Relaxed crystal structures

Cu2HgGeS4 (Pmn21), relaxed in r2SCAN:
{"group": "Pmn2_1", "cell": {"a": 7.704, "b": 6.544, "c": 6.316}, "sites": [["Cu", "4b", 0.2495, 0.1698, 0], ["Hg", "2a", 0, 0.3448, 0.4947], ["Ge", "2a", 0, 0.6776, 0.0033], ["S", "2a", 0, 0.3432, 0.091], ["S", "2a", 0, 0.7088, 0.6479], ["S", "4b", 0.2297, 0.8446, 0.1382]]}

Ag2CdSiS4 (I-42m), relaxed in r2SCAN:
{"group": "I-42m", "cell": {"a": 5.548, "c": 11.576}, "sites": [["Ag", "4d", 0, 0.5, 0.25], ["Cd", "2a", 0, 0, 0], ["Si", "2b", 0, 0, 0.5], ["S", "8i", 0.2173, 0.2173, 0.3884]]}
